Relaxed crystal structures

Li7AgMg48Sc8O64 (I4/mmm), relaxed in r2SCAN:
{"group": "I4/mmm", "cell": {"a": 11.892, "c": 17.099}, "sites": [["Li", "2a", 0, 0, 0], ["Li", "4c", 0, 0.5, 0], ["Li", "8h", 0.248, 0.248, 0], ["Ag", "2b", 0, 0, 0.5], ["Mg", "4d", 0, 0.5, 0.25], ["Mg", "4e", 0, 0, 0.2477], ["Mg", "8f", 0.25, 0.25, 0.25], ["Mg", "16m", 0.1252, 0.1252, 0.1259], ["Mg", "16m", 0.1266, 0.1266, 0.3724], ["Mg", "16n", 0, 0.2501, 0.2496], ["Mg", "32o", 0.1247, 0.3749, 0.1262], ["Sc", "8i", 0.2504, 0, 0], ["Sc", "8j", 0.2484, 0.5, 0], ["O", "4e", 0, 0, 0.1285], ["O", "4e", 0, 0, 0.364], ["O", "8g", 0, 0.5, 0.1297], ["O", "8h", 0.1252, 0.1252, 0], ["O", "8h", 0.3631, 0.3631, 0], ["O", "16k", 0.1249, 0.6249, 0.25], ["O", "16l", 0.1232, 0.3758, 0], ["O", "16m", 0.1254, 0.1254, 0.2493], ["O", "16m", 0.2494, 0.2494, 0.1301], ["O", "16n", 0, 0.25, 0.1244], ["O", "16n", 0, 0.2496, 0.3756]]}

Li8BiMg48Sc7O64 (I4/mmm), relaxed in r2SCAN:
{"group": "I4/mmm", "cell": {"a": 11.921, "c": 17.085}, "sites": [["Li", "8i", 0.255, 0, 0], ["Li", "8j", 0.2495, 0.5, 0], ["Bi", "2a", 0, 0, 0], ["Mg", "4d", 0, 0.5, 0.25], ["Mg", "4e", 0, 0, 0.2523], ["Mg", "8f", 0.25, 0.25, 0.25], ["Mg", "16m", 0.1249, 0.1249, 0.3736], ["Mg", "16m", 0.1268, 0.1268, 0.1284], ["Mg", "16n", 0, 0.2504, 0.2504], ["Mg", "32o", 0.1246, 0.3748, 0.3739], ["Sc", "2b", 0, 0, 0.5], ["Sc", "4c", 0, 0.5, 0], ["Sc", "8h", 0.253, 0.253, 0], ["O", "4e", 0, 0, 0.1343], ["O", "4e", 0, 0, 0.3753], ["O", "8g", 0, 0.5, 0.1246], ["O", "8h", 0.134, 0.134, 0], ["O", "8h", 0.3763, 0.3763, 0], ["O", "16k", 0.1248, 0.6248, 0.25], ["O", "16l", 0.1254, 0.3763, 0], ["O", "16m", 0.1258, 0.1258, 0.2509], ["O", "16m", 0.2491, 0.2491, 0.3749], ["O", "16n", 0, 0.2497, 0.1293], ["O", "16n", 0, 0.2499, 0.3708]]}

Li7CuMg48Sc8O64 (I4/mmm), relaxed in r2SCAN:
{"group": "I4/mmm", "cell": {"a": 11.875, "c": 17.052}, "sites": [["Li", "2a", 0, 0, 0], ["Li", "4c", 0, 0.5, 0], ["Li", "8h", 0.2491, 0.2491, 0], ["Cu", "2b", 0, 0, 0.5], ["Mg", "4d", 0, 0.5, 0.25], ["Mg", "4e", 0, 0, 0.249], ["Mg", "8f", 0.25, 0.25, 0.25], ["Mg", "16m", 0.1251, 0.1251, 0.126], ["Mg", "16m", 0.1258, 0.1258, 0.3732], ["Mg", "16n", 0, 0.2501, 0.2498], ["Mg", "32o", 0.1249, 0.375, 0.126], ["Sc", "8i", 0.2503, 0, 0], ["Sc", "8j", 0.2501, 0.5, 0], ["O", "4e", 0, 0, 0.1289], ["O", "4e", 0, 0, 0.3684], ["O", "8g", 0, 0.5, 0.1294], ["O", "8h", 0.1251, 0.1251, 0], ["O", "8h", 0.3694, 0.3694, 0], ["O", "16k", 0.125, 0.625, 0.25], ["O", "16l", 0.1243, 0.3754, 0], ["O", "16m", 0.1251, 0.1251, 0.2498], ["O", "16m", 0.2497, 0.2497, 0.1295], ["O", "16n", 0, 0.25, 0.1245], ["O", "16n", 0, 0.2496, 0.3755]]}

Li8Mg48Sc7GaO64 (I4/mmm), relaxed in r2SCAN:
{"group": "I4/mmm", "cell": {"a": 11.843, "c": 17.008}, "sites": [["Li", "8i", 0.25, 0, 0], ["Li", "8j", 0.252, 0.5, 0], ["Mg", "4d", 0, 0.5, 0.25], ["Mg", "4e", 0, 0, 0.2497], ["Mg", "8f", 0.25, 0.25, 0.25], ["Mg", "16m", 0.1239, 0.1239, 0.3752], ["Mg", "16m", 0.1252, 0.1252, 0.126], ["Mg", "16n", 0, 0.2498, 0.2502], ["Mg", "32o", 0.1249, 0.3748, 0.3739], ["Sc", "2a", 0, 0, 0], ["Sc", "4c", 0, 0.5, 0], ["Sc", "8h", 0.2509, 0.2509, 0], ["Ga", "2b", 0, 0, 0.5], ["O", "4e", 0, 0, 0.1243], ["O", "4e", 0, 0, 0.3788], ["O", "8g", 0, 0.5, 0.1246], ["O", "8h", 0.1255, 0.1255, 0], ["O", "8h", 0.3787, 0.3787, 0], ["O", "16k", 0.1251, 0.6251, 0.25], ["O", "16l", 0.1255, 0.3751, 0], ["O", "16m", 0.1247, 0.1247, 0.2502], ["O", "16m", 0.2496, 0.2496, 0.3757], ["O", "16n", 0, 0.25, 0.1291], ["O", "16n", 0, 0.25, 0.371]]}

Li8LaMg48Sc7O64 (I4/mmm), relaxed in r2SCAN:
{"group": "I4/mmm", "cell": {"a": 11.933, "c": 17.104}, "sites": [["Li", "8i", 0.2564, 0, 0], ["Li", "8j", 0.2496, 0.5, 0], ["La", "2a", 0, 0, 0], ["Mg", "4d", 0, 0.5, 0.25], ["Mg", "4e", 0, 0, 0.2524], ["Mg", "8f", 0.25, 0.25, 0.25], ["Mg", "16m", 0.1249, 0.1249, 0.3737], ["Mg", "16m", 0.1274, 0.1274, 0.1295], ["Mg", "16n", 0, 0.2505, 0.2506], ["Mg", "32o", 0.1246, 0.3747, 0.3739], ["Sc", "2b", 0, 0, 0.5], ["Sc", "4c", 0, 0.5, 0], ["Sc", "8h", 0.2532, 0.2532, 0], ["O", "4e", 0, 0, 0.1356], ["O", "4e", 0, 0, 0.3752], ["O", "8g", 0, 0.5, 0.1246], ["O", "8h", 0.1351, 0.1351, 0], ["O", "8h", 0.3765, 0.3765, 0], ["O", "16k", 0.1247, 0.6247, 0.25], ["O", "16l", 0.1253, 0.3766, 0], ["O", "16m", 0.126, 0.126, 0.2512], ["O", "16m", 0.249, 0.249, 0.3748], ["O", "16n", 0, 0.2496, 0.1295], ["O", "16n", 0, 0.25, 0.3708]]}

NaLi7Mg48Sc8O64 (I4/mmm), relaxed in r2SCAN:
{"group": "I4/mmm", "cell": {"a": 11.882, "c": 17.052}, "sites": [["Na", "2a", 0, 0, 0], ["Li", "2b", 0, 0, 0.5], ["Li", "4c", 0, 0.5, 0], ["Li", "8h", 0.2501, 0.2501, 0], ["Mg", "4d", 0, 0.5, 0.25], ["Mg", "4e", 0, 0, 0.2504], ["Mg", "8f", 0.25, 0.25, 0.25], ["Mg", "16m", 0.125, 0.125, 0.3739], ["Mg", "16m", 0.1259, 0.1259, 0.1266], ["Mg", "16n", 0, 0.25, 0.2501], ["Mg", "32o", 0.1248, 0.3749, 0.3738], ["Sc", "8i", 0.252, 0, 0], ["Sc", "8j", 0.2501, 0.5, 0], ["O", "4e", 0, 0, 0.1315], ["O", "4e", 0, 0, 0.3709], ["O", "8g", 0, 0.5, 0.1294], ["O", "8h", 0.13, 0.13, 0], ["O", "8h", 0.375, 0.375, 0], ["O", "16k", 0.1249, 0.6249, 0.25], ["O", "16l", 0.1247, 0.376, 0], ["O", "16m", 0.1252, 0.1252, 0.2502], ["O", "16m", 0.2496, 0.2496, 0.3704], ["O", "16n", 0, 0.2501, 0.1245], ["O", "16n", 0, 0.25, 0.3754]]}

Li8YMg48Sc7O64 (I4/mmm), relaxed in r2SCAN:
{"group": "I4/mmm", "cell": {"a": 11.899, "c": 17.061}, "sites": [["Li", "8i", 0.2535, 0, 0], ["Li", "8j", 0.25, 0.5, 0], ["Y", "2a", 0, 0, 0], ["Mg", "4d", 0, 0.5, 0.25], ["Mg", "4e", 0, 0, 0.2508], ["Mg", "8f", 0.25, 0.25, 0.25], ["Mg", "16m", 0.1249, 0.1249, 0.3738], ["Mg", "16m", 0.1264, 0.1264, 0.1278], ["Mg", "16n", 0, 0.2503, 0.2503], ["Mg", "32o", 0.1247, 0.3749, 0.3739], ["Sc", "2b", 0, 0, 0.5], ["Sc", "4c", 0, 0.5, 0], ["Sc", "8h", 0.2514, 0.2514, 0], ["O", "4e", 0, 0, 0.1299], ["O", "4e", 0, 0, 0.3753], ["O", "8g", 0, 0.5, 0.1246], ["O", "8h", 0.1302, 0.1302, 0], ["O", "8h", 0.3757, 0.3757, 0], ["O", "16k", 0.1249, 0.6249, 0.25], ["O", "16l", 0.1252, 0.3758, 0], ["O", "16m", 0.1255, 0.1255, 0.2505], ["O", "16m", 0.2495, 0.2495, 0.3751], ["O", "16n", 0, 0.2499, 0.1294], ["O", "16n", 0, 0.25, 0.3708]]}
